Relaxed surfaces of FeRe2Ta3Mo4 (P4/mmm)

Miller indices refer to the conventional cell with roughly a = 3.1 Å, c = 15.9 Å. A slab's termination, or an adsorbate's site, needn't be the most stable one. Unless it was free, the lattice is the bulk crystal's, which may come from another functional.

A (001) slab (2 Fe, 8 Mo, 4 Re and 6 Ta atoms, net moment 7.5 μB), relaxed in r2SCAN:
20
Lattice="4.483 0 0 0 4.483 0 0 0 30.565" pbc="T T F"
Fe 0 0 7.673
Re 2.241 0 8.944
Re 0 2.241 8.944
Ta 2.241 2.241 10.378
Ta 0 0 10.459
Mo 2.241 0 12.116
Mo 0 2.241 12.116
Mo 0 0 13.624
Mo 2.241 2.241 13.615
Ta 2.241 0 15.282
Ta 0 2.241 15.282
Mo 0 0 16.95
Mo 2.241 2.241 16.941
Mo 2.241 0 18.449
Mo 0 2.241 18.449
Ta 2.241 2.241 20.106
Ta 0 0 20.186
Re 2.241 0 21.621
Re 0 2.241 21.621
Fe 2.241 2.241 22.892

A (001) slab (1 Fe, 4 Mo, 2 Re and 3 Ta atoms, net moment 4 μB), relaxed in r2SCAN with the first 4 atoms held:
10
Lattice="3.17 0 0 0 3.17 0 0 0 29.1238" pbc="T T F"
Mo 1.585 1.585 12.107
Mo 0 0 13.618
Ta 1.585 1.585 15.282
Mo 0 0 16.947
Fe 0 0 7.545
Re 1.585 1.585 8.889
Ta 0 0 10.442
Mo 1.585 1.585 18.436
Ta 0 0 20.173
Re 1.585 1.585 21.522

A (110) slab (5 Fe, 20 Mo, 10 Re and 15 Ta atoms, net moment 15.1 μB), relaxed in r2SCAN:
50
Lattice="4.483 0 0 0 15.665 0 0 0 23.866" pbc="T T F"
Fe 0 0 7.522
Ta 0 2.928 7.459
Mo 2.241 4.656 7.505
Mo 0 6.144 7.49
Ta 2.241 7.832 7.475
Mo 0 9.521 7.49
Mo 2.241 11.008 7.505
Ta 0 12.737 7.459
Re 2.241 1.412 7.651
Re 2.241 14.253 7.651
Re 0 1.468 9.703
Ta 2.241 3.009 9.697
Mo 0 4.665 9.657
Mo 2.241 6.182 9.667
Ta 0 7.832 9.658
Mo 2.241 9.483 9.667
Mo 0 11 9.657
Ta 2.241 12.656 9.697
Re 0 14.197 9.703
Fe 2.241 0 9.763
Fe 0 0 11.933
Re 2.241 1.465 11.933
Ta 0 3 11.933
Mo 2.241 4.677 11.933
Mo 0 6.182 11.933
Ta 2.241 7.832 11.933
Mo 0 9.483 11.933
Mo 2.241 10.988 11.933
Ta 0 12.665 11.933
Re 2.241 14.2 11.933
Fe 2.241 0 14.103
Re 0 1.468 14.163
Ta 2.241 3.009 14.169
Mo 0 4.665 14.209
Mo 2.241 6.182 14.199
Ta 0 7.832 14.208
Mo 2.241 9.483 14.199
Mo 0 11 14.209
Ta 2.241 12.656 14.169
Re 0 14.197 14.163
Re 2.241 1.412 16.215
Re 2.241 14.253 16.215
Fe 0 0 16.344
Ta 0 2.928 16.407
Mo 2.241 4.656 16.361
Mo 0 6.144 16.376
Ta 2.241 7.832 16.391
Mo 0 9.521 16.376
Mo 2.241 11.008 16.361
Ta 0 12.737 16.407

A (105) slab (5 Fe, 20 Mo, 10 Re and 15 Ta atoms, net moment 15.3 μB), relaxed in r2SCAN:
50
Lattice="3.17 0 0 0 22.2847 0 0 0 24.0366" pbc="T T F"
Ta 0 2.035 7.5
Ta 1.585 8.895 7.536
Mo 1.585 4.408 7.598
Mo 0 6.585 7.555
Mo 0 11.237 7.645
Mo 1.585 13.405 7.611
Ta 0 15.724 7.642
Fe 0 19.946 7.655
Re 1.585 22.178 7.657
Re 1.585 17.854 7.917
Mo 0 4.328 9.713
Mo 1.585 11.135 9.743
Ta 0 22.107 9.732
Mo 1.585 2.144 9.783
Ta 1.585 6.635 9.752
Mo 0 8.939 9.777
Ta 0 13.456 9.839
Re 1.585 15.663 9.845
Re 1.585 19.862 9.804
Fe 0 17.752 9.908
Mo 0 2.078 11.988
Ta 1.585 4.379 12.018
Mo 0 6.679 12.049
Mo 1.585 8.868 11.985
Ta 0 11.179 12.048
Re 1.585 13.399 12.026
Fe 0 15.521 12.018
Re 1.585 17.643 12.01
Ta 0 19.862 11.988
Mo 1.585 22.174 12.052
Fe 0 13.29 14.128
Re 1.585 11.18 14.232
Re 1.585 15.379 14.191
Ta 0 17.586 14.198
Ta 1.585 2.122 14.285
Mo 0 4.429 14.324
Mo 1.585 6.613 14.254
Ta 0 8.935 14.304
Mo 1.585 19.906 14.293
Mo 0 22.103 14.259
Re 1.585 13.188 16.119
Mo 1.585 4.349 16.438
Re 1.585 8.864 16.38
Fe 0 11.096 16.382
Ta 0 15.318 16.394
Mo 1.585 17.636 16.425
Mo 0 19.805 16.392
Mo 0 2.172 16.481
Ta 0 6.722 16.536
Ta 1.585 22.147 16.5

A (111) slab (5 Fe, 20 Mo, 10 Re and 15 Ta atoms, net moment 16.2 μB), relaxed in r2SCAN with the first 19 atoms held:
50
Lattice="4.483 0 0 2.2415 15.8245 0 0 0 25.7564" pbc="T T F"
Mo 4.483 5.471 10.964
Ta 2.241 7.119 11.2
Mo 4.483 8.766 11.436
Mo 2.241 10.262 11.65
Ta 4.483 11.926 11.888
Re 2.241 13.445 12.105
Fe 4.483 14.872 12.309
Re 4.483 0.474 12.513
Ta 2.241 1.994 12.731
Mo 4.483 3.657 12.969
Mo 2.241 5.153 13.183
Ta 4.483 6.801 13.419
Mo 2.241 8.449 13.655
Mo 4.483 9.945 13.869
Ta 2.241 11.609 14.107
Re 4.483 13.128 14.324
Fe 2.241 14.555 14.528
Re 2.241 0.157 14.732
Ta 4.483 1.676 14.95
Ta 4.483 12.734 7.599
Re 2.241 14.161 7.886
Fe 4.483 15.551 7.972
Re 4.483 1.096 8.273
Ta 2.241 2.611 8.301
Mo 4.483 4.297 8.595
Mo 2.241 5.76 8.807
Ta 4.483 7.448 9.04
Mo 2.241 9.083 9.258
Mo 4.483 10.571 9.456
Ta 2.241 12.19 9.612
Re 4.483 13.75 9.906
Fe 2.241 15.191 10.165
Re 2.241 0.834 10.308
Ta 4.483 2.348 10.531
Mo 2.241 3.986 10.731
Mo 2.241 3.316 15.214
Mo 4.483 4.821 15.417
Ta 2.241 6.467 15.65
Mo 4.483 8.113 15.88
Mo 2.241 9.651 16.167
Ta 4.483 11.306 16.344
Re 2.241 12.85 16.389
Fe 4.483 14.231 16.692
Re 2.241 15.66 16.777
Ta 2.241 1.3 17.166
Mo 4.483 2.989 17.351
Mo 2.241 4.44 17.566
Ta 4.483 6.106 17.795
Mo 2.241 7.725 17.972
Mo 4.483 9.109 18.136

A (102) slab (8 Fe, 32 Mo, 16 Re and 24 Ta atoms, net moment 22 μB), relaxed in r2SCAN:
80
Lattice="6.3399 0 0 0 16.8993 0 0 0 26.6537" pbc="T T F"
Mo 1.588 4.775 7.903
Mo 4.751 4.775 7.903
Fe 0 16.493 7.897
Mo 0 9.835 8.142
Mo 3.17 9.814 8.148
Ta 3.17 2.68 8.631
Ta 0 2.687 8.651
Re 1.868 14.995 8.732
Re 4.472 14.995 8.732
Ta 1.577 7.839 8.827
Ta 4.762 7.839 8.827
Ta 3.17 12.801 9.139
Ta 0 13.12 9.153
Re 1.599 0.703 9.575
Re 4.741 0.703 9.575
Mo 0 5.68 9.73
Mo 3.17 5.666 9.735
Mo 1.568 10.761 9.995
Mo 4.772 10.761 9.995
Fe 0 15.714 10.571
Mo 1.589 3.685 10.704
Mo 4.751 3.685 10.704
Fe 3.17 15.762 10.691
Mo 3.17 8.748 10.957
Mo 0 8.766 10.955
Re 1.617 13.767 11.255
Re 4.723 13.767 11.255
Ta 0 1.572 11.587
Ta 3.17 1.575 11.61
Ta 1.586 6.635 11.832
Ta 4.754 6.635 11.832
Ta 0 11.743 12.094
Ta 3.17 11.705 12.097
Re 1.569 16.476 12.533
Re 4.771 16.476 12.533
Mo 0 4.539 12.731
Mo 3.17 4.538 12.733
Mo 1.583 9.584 12.97
Mo 4.757 9.584 12.97
Fe 0 14.513 13.319
Fe 3.17 14.529 13.335
Mo 1.587 2.558 13.683
Mo 4.753 2.558 13.683
Mo 0 7.604 13.92
Mo 3.17 7.603 13.922
Re 1.601 12.566 14.121
Re 4.739 12.566 14.121
Ta 0 0.437 14.557
Ta 3.17 0.399 14.56
Ta 1.584 5.507 14.822
Ta 4.756 5.507 14.822
Ta 0 10.567 15.044
Ta 3.17 10.571 15.067
Re 1.553 15.275 15.398
Re 4.787 15.275 15.398
Mo 0 3.394 15.696
Mo 3.17 3.377 15.698
Mo 1.581 8.458 15.949
Mo 4.759 8.458 15.949
Fe 0 13.28 15.962
Fe 3.17 13.328 16.083
Mo 1.602 1.381 16.658
Mo 4.738 1.381 16.658
Mo 0 6.477 16.919
Mo 3.17 6.462 16.924
Re 1.571 11.44 17.078
Re 4.769 11.44 17.078
Ta 3.17 15.921 17.501
Ta 0 16.241 17.515
Ta 1.593 4.304 17.826
Ta 4.747 4.304 17.826
Re 1.302 14.047 17.921
Re 5.038 14.047 17.921
Ta 0 9.462 18.022
Ta 3.17 9.456 18.003
Mo 0 2.328 18.506
Mo 3.17 2.308 18.511
Mo 1.581 7.368 18.75
Mo 4.758 7.368 18.75
Fe 3.17 12.549 18.757

A (1 1 10) slab (8 Fe, 32 Mo, 16 Re and 24 Ta atoms, net moment 23.8 μB), relaxed in r2SCAN:
80
Lattice="4.483 0 0 0 27.3463 0 0 0 24.1454" pbc="T T F"
Ta 0 1.577 7.625
Mo 0 7.186 7.615
Ta 0 9.929 7.633
Mo 0 4.433 7.714
Mo 0 12.795 7.749
Mo 0 15.527 7.716
Re 0 26.203 7.733
Ta 0 18.226 7.814
Fe 0 23.485 7.826
Re 0 20.844 8.137
Mo 2.241 2.638 8.828
Mo 2.241 5.342 8.78
Ta 2.241 8.161 8.761
Mo 2.241 10.979 8.843
Mo 2.241 13.679 8.819
Fe 2.241 21.936 8.847
Re 2.241 24.518 8.838
Ta 2.241 27.183 8.778
Ta 2.241 16.513 8.93
Re 2.241 19.352 8.981
Mo 0 0.842 10.142
Mo 0 3.55 10.069
Ta 0 6.358 10.086
Mo 0 9.153 10.135
Mo 0 11.866 10.08
Ta 0 25.368 10.119
Ta 0 14.669 10.188
Re 0 17.374 10.238
Re 0 22.605 10.164
Fe 0 19.939 10.333
Mo 2.241 1.696 11.386
Ta 2.241 4.496 11.401
Mo 2.241 7.297 11.437
Mo 2.241 10.011 11.363
Ta 2.241 12.818 11.444
Re 2.241 15.561 11.435
Fe 2.241 18.189 11.406
Re 2.241 20.797 11.401
Ta 2.241 23.526 11.373
Mo 2.241 26.333 11.45
Ta 0 2.641 12.744
Mo 0 8.149 12.696
Re 0 13.686 12.744
Fe 0 16.293 12.74
Re 0 18.921 12.71
Ta 0 21.665 12.702
Mo 0 27.185 12.708
Mo 0 5.44 12.76
Ta 0 10.956 12.772
Mo 0 24.472 12.782
Fe 2.241 14.544 13.813
Re 2.241 17.109 13.907
Mo 2.241 6.294 14.004
Ta 2.241 9.115 14.026
Re 2.241 11.878 13.982
Ta 2.241 19.814 13.957
Mo 2.241 25.33 14.01
Ta 2.241 0.778 14.059
Mo 2.241 3.586 14.076
Mo 2.241 22.617 14.065
Re 0 15.131 15.164
Ta 0 17.969 15.215
Mo 0 4.498 15.318
Re 0 9.965 15.307
Fe 0 12.546 15.298
Mo 0 20.804 15.326
Mo 0 23.503 15.302
Mo 0 1.795 15.366
Ta 0 7.3 15.367
Ta 0 26.322 15.384
Re 2.241 13.639 16.008
Fe 2.241 10.998 16.319
Ta 2.241 16.256 16.331
Mo 2.241 2.704 16.431
Re 2.241 8.279 16.413
Mo 2.241 18.955 16.429
Mo 2.241 21.687 16.396
Ta 2.241 5.559 16.52
Ta 2.241 24.554 16.513
Mo 2.241 27.296 16.53

A (112) slab (5 Fe, 20 Mo, 10 Re and 15 Ta atoms, net moment 16.2 μB), relaxed in r2SCAN:
50
Lattice="4.483 0 0 0 16.2938 0 0 0 25.2675" pbc="T T F"
Mo 0 4.013 7.63
Ta 0 12.348 7.661
Mo 2.241 5.343 7.982
Re 2.241 13.711 8.159
Ta 0 6.941 8.368
Fe 0 15.081 8.472
Mo 2.241 8.531 8.793
Re 2.241 0.099 8.926
Ta 0 1.625 9.137
Mo 0 9.961 9.187
Mo 2.241 3.221 9.528
Ta 2.241 11.532 9.573
Mo 0 4.706 10.007
Re 0 13.03 10.097
Ta 2.241 6.292 10.458
Fe 2.241 14.429 10.557
Mo 0 7.873 10.9
Re 0 15.85 10.923
Ta 2.241 1.04 11.326
Mo 2.241 9.32 11.306
Mo 0 2.628 11.746
Ta 0 10.932 11.779
Mo 2.241 4.082 12.167
Re 2.241 12.411 12.211
Ta 0 5.68 12.634
Fe 0 13.827 12.634
Mo 2.241 7.278 13.1
Re 2.241 15.243 13.057
Ta 0 0.428 13.489
Mo 0 8.732 13.522
Ta 2.241 10.32 13.941
Mo 2.241 2.04 13.961
Re 0 11.804 14.345
Mo 0 3.487 14.367
Fe 2.241 13.225 14.71
Ta 2.241 5.068 14.81
Re 0 14.624 15.17
Mo 0 6.654 15.261
Mo 2.241 8.139 15.739
Ta 2.241 16.122 15.694
Mo 0 1.399 16.08
Ta 0 9.735 16.131
Re 2.241 11.261 16.341
Mo 2.241 2.829 16.474
Fe 0 12.573 16.796
Ta 0 4.419 16.899
Re 2.241 13.943 17.109
Mo 2.241 6.017 17.285
Mo 0 7.347 17.638
Ta 0 15.306 17.607

A (103) slab (4 Fe, 16 Mo, 8 Re and 12 Ta atoms, net moment 13.2 μB), relaxed in r2SCAN with the first 16 atoms held:
40
Lattice="3.17 0 0 0 18.3256 0 0 0 26.2299" pbc="T T F"
Mo 1.585 3.158 11.221
Ta 0 12.492 11.325
Ta 0 0.899 11.704
Mo 1.585 10.233 11.808
Re 1.585 17.09 12.262
Mo 0 8.118 12.378
Ta 1.585 5.873 12.869
Fe 0 15.036 12.869
Mo 0 3.627 13.36
Re 1.585 12.981 13.476
Mo 1.585 1.513 13.931
Ta 0 10.847 14.035
Ta 0 17.58 14.414
Mo 1.585 8.588 14.518
Re 1.585 15.445 14.972
Mo 0 6.473 15.088
Fe 0 18.001 7.659
Re 1.585 16.134 8.358
Ta 0 14.035 8.571
Mo 1.585 4.754 8.666
Ta 0 2.569 9.015
Mo 1.585 11.849 9.158
Re 1.585 0.425 9.547
Mo 0 9.819 9.724
Ta 1.585 7.55 10.124
Fe 0 16.651 10.265
Mo 0 5.302 10.638
Re 1.585 14.605 10.748
Fe 0 13.388 15.469
Ta 1.585 4.221 15.583
Mo 0 1.983 16.049
Re 1.585 11.345 16.132
Ta 0 9.223 16.726
Mo 1.585 18.175 16.664
Mo 1.585 6.898 17.159
Ta 0 15.808 17.167
Re 1.585 13.793 17.37
Mo 0 4.794 17.705
Ta 1.585 2.562 18.253
Mo 0 0.449 18.602

A (215) slab (8 Fe, 32 Mo, 16 Re and 24 Ta atoms, net moment 24.9 μB), relaxed in r2SCAN:
80
Lattice="7.0882 0 0 0 17.194 0 0 0 24.0705" pbc="T T F"
Ta 0.655 9.144 7.627
Mo 2.814 10.981 7.625
Ta 7.062 14.481 7.604
Fe 4.104 0.581 7.713
Ta 1.412 3.732 7.711
Mo 3.519 5.688 7.655
Mo 5.62 7.293 7.665
Mo 4.908 12.6 7.66
Re 2.015 16.142 7.717
Re 6.239 2.052 7.933
Ta 4.96 9.758 8.747
Ta 4.238 15.07 8.734
Ta 5.671 4.474 8.786
Mo 0.701 6.276 8.761
Mo 2.818 7.948 8.782
Mo 7.069 11.571 8.761
Mo 2.133 13.232 8.777
Re 6.386 16.771 8.799
Fe 1.488 1.144 8.864
Re 3.604 2.768 8.893
Re 3.567 0.154 10.141
Re 0.722 3.355 10.104
Ta 2.862 5.085 10.115
Mo 4.984 6.889 10.056
Mo 0.012 8.577 10.083
Ta 2.148 10.37 10.061
Mo 4.266 12.164 10.059
Mo 6.397 13.839 10.078
Ta 1.43 15.637 10.105
Fe 5.697 1.761 10.238
Mo 2.129 7.477 11.343
Ta 5.685 16.22 11.347
Re 0.728 0.729 11.403
Fe 2.842 2.348 11.379
Re 4.978 3.966 11.369
Ta 0.004 5.656 11.383
Mo 4.258 9.14 11.389
Ta 6.383 10.943 11.371
Mo 1.42 12.734 11.36
Mo 3.558 14.404 11.387
Re 4.945 1.294 12.702
Fe 7.081 2.912 12.692
Re 2.107 4.531 12.668
Ta 4.239 6.234 12.723
Mo 6.365 8.05 12.684
Mo 1.415 9.719 12.711
Ta 3.54 11.511 12.699
Mo 5.666 13.314 12.682
Mo 0.707 14.976 12.728
Ta 2.831 16.797 12.688
Fe 4.226 3.499 13.833
Re 6.356 5.106 13.929
Ta 7.062 0.174 13.955
Re 2.113 1.905 13.966
Ta 1.405 6.817 13.965
Mo 3.526 8.615 13.992
Mo 5.657 10.289 14.011
Ta 0.688 12.084 14.009
Mo 2.824 13.877 13.988
Mo 4.94 15.565 14.014
Re 6.32 2.492 15.177
Fe 1.347 4.116 15.206
Ta 4.253 0.786 15.284
Re 3.537 5.683 15.271
Ta 5.685 7.384 15.336
Mo 0.702 9.222 15.293
Mo 2.855 10.883 15.309
Ta 4.964 12.696 15.324
Mo 0.017 14.506 15.288
Mo 2.134 16.178 15.309
Re 3.685 3.208 16.138
Ta 1.423 1.528 16.36
Fe 5.819 4.679 16.358
Re 0.821 6.312 16.354
Mo 5.016 9.854 16.41
Mo 0.021 11.473 16.446
Ta 2.18 13.31 16.443
Mo 4.304 15.16 16.405
Mo 6.405 16.765 16.415
Ta 2.862 7.972 16.467

A (113) slab (5 Fe, 20 Mo, 10 Re and 15 Ta atoms, net moment 16.3 μB), relaxed in r2SCAN with the first 18 atoms held:
50
Lattice="4.483 0 0 2.2415 17.0473 0 0 0 24.8814" pbc="T T F"
Fe 2.241 13.511 10.684
Mo 2.241 8.347 10.907
Mo 2.241 3.015 11.057
Re 4.483 14.835 11.252
Ta 4.483 9.892 11.569
Ta 4.483 4.545 11.714
Ta 2.241 16.245 11.858
Re 2.241 11.302 12.175
Mo 2.241 6.075 12.37
Mo 2.241 0.742 12.521
Fe 4.483 12.626 12.743
Mo 4.483 7.463 12.966
Mo 4.483 2.131 13.117
Re 2.241 13.951 13.312
Ta 2.241 9.008 13.629
Ta 2.241 3.661 13.773
Ta 4.483 15.361 13.917
Re 4.483 10.418 14.235
Ta 4.483 11.794 7.624
Ta 4.483 6.381 7.816
Ta 4.483 0.998 7.965
Mo 2.241 7.913 8.349
Re 2.241 13.096 8.257
Mo 2.241 2.551 8.516
Fe 4.483 14.415 8.697
Mo 4.483 9.245 8.884
Mo 4.483 3.926 9.04
Re 2.241 15.736 9.238
Ta 2.241 10.771 9.441
Ta 2.241 5.451 9.558
Ta 2.241 0.074 9.743
Re 4.483 12.175 10.128
Mo 4.483 6.946 10.298
Mo 4.483 1.622 10.442
Mo 4.483 5.177 14.43
Mo 2.241 16.896 14.582
Fe 2.241 11.764 14.666
Mo 2.241 6.591 15.098
Mo 2.241 1.24 15.218
Re 4.483 12.982 15.486
Ta 4.483 8.128 15.711
Ta 4.483 2.751 15.805
Ta 2.241 14.499 15.947
Re 2.241 9.653 16.11
Mo 2.241 4.291 16.358
Mo 4.483 16.032 16.515
Fe 4.483 10.812 16.791
Mo 4.483 5.571 16.867
Mo 4.483 0.28 17.019
Re 2.241 12.128 17

A (210) slab (8 Fe, 32 Mo, 16 Re and 24 Ta atoms, net moment 25 μB), relaxed in r2SCAN with the first 30 atoms held:
80
Lattice="7.0882 0 0 0 15.665 0 0 0 25.5323" pbc="T T F"
Fe 4.253 0 10.994
Ta 4.253 2.976 10.994
Mo 4.253 6.168 10.994
Mo 4.253 9.497 10.994
Ta 4.253 12.689 10.994
Re 6.379 1.441 11.703
Mo 6.379 4.657 11.703
Ta 6.379 7.832 11.703
Mo 6.379 11.008 11.703
Re 6.379 14.224 11.703
Fe 1.418 0 12.412
Ta 1.418 2.976 12.412
Mo 1.418 6.168 12.412
Mo 1.418 9.497 12.412
Ta 1.418 12.689 12.412
Re 3.544 1.441 13.121
Mo 3.544 4.657 13.121
Ta 3.544 7.832 13.121
Mo 3.544 11.008 13.121
Re 3.544 14.224 13.121
Fe 5.671 0 13.829
Ta 5.671 2.976 13.829
Mo 5.671 6.168 13.829
Mo 5.671 9.497 13.829
Ta 5.671 12.689 13.829
Re 0.709 1.441 14.538
Mo 0.709 4.657 14.538
Ta 0.709 7.832 14.538
Mo 0.709 11.008 14.538
Re 0.709 14.224 14.538
Mo 0.847 4.68 7.62
Ta 0.749 7.832 7.639
Mo 0.847 10.985 7.62
Re 0.782 1.285 7.78
Re 0.782 14.38 7.78
Ta 2.854 2.931 8.173
Mo 2.794 6.138 8.197
Mo 2.794 9.527 8.197
Ta 2.854 12.734 8.173
Fe 2.958 0 8.284
Ta 4.936 7.832 8.823
Mo 4.889 4.677 8.859
Mo 4.889 10.988 8.859
Re 5.009 1.419 8.98
Re 5.009 14.246 8.98
Mo 7.084 6.183 9.544
Mo 7.084 9.482 9.544
Ta 7.083 3.023 9.556
Ta 7.083 12.642 9.556
Fe 0.001 0 9.735
Re 2.13 1.45 10.297
Mo 2.137 4.651 10.289
Ta 2.146 7.832 10.287
Mo 2.137 11.014 10.289
Re 2.13 14.215 10.297
Fe 2.842 0 15.175
Ta 2.83 3 15.206
Mo 2.838 6.175 15.224
Mo 2.838 9.49 15.224
Ta 2.83 12.665 15.206
Re 4.995 1.472 15.966
Mo 4.961 4.65 15.998
Ta 4.961 7.832 16.01
Mo 4.961 11.014 15.998
Re 4.995 14.193 15.966
Fe 0.005 0 16.669
Ta 0.025 2.934 16.689
Mo 0.082 6.13 16.65
Mo 0.082 9.535 16.65
Ta 0.025 12.731 16.689
Re 2.182 1.42 17.192
Re 2.182 14.245 17.192
Mo 2.165 4.668 17.322
Mo 2.165 10.997 17.322
Ta 2.128 7.832 17.357
Fe 4.174 0 17.891
Ta 4.157 2.914 17.918
Mo 4.096 6.148 17.904
Mo 4.096 9.517 17.904
Ta 4.157 12.751 17.918
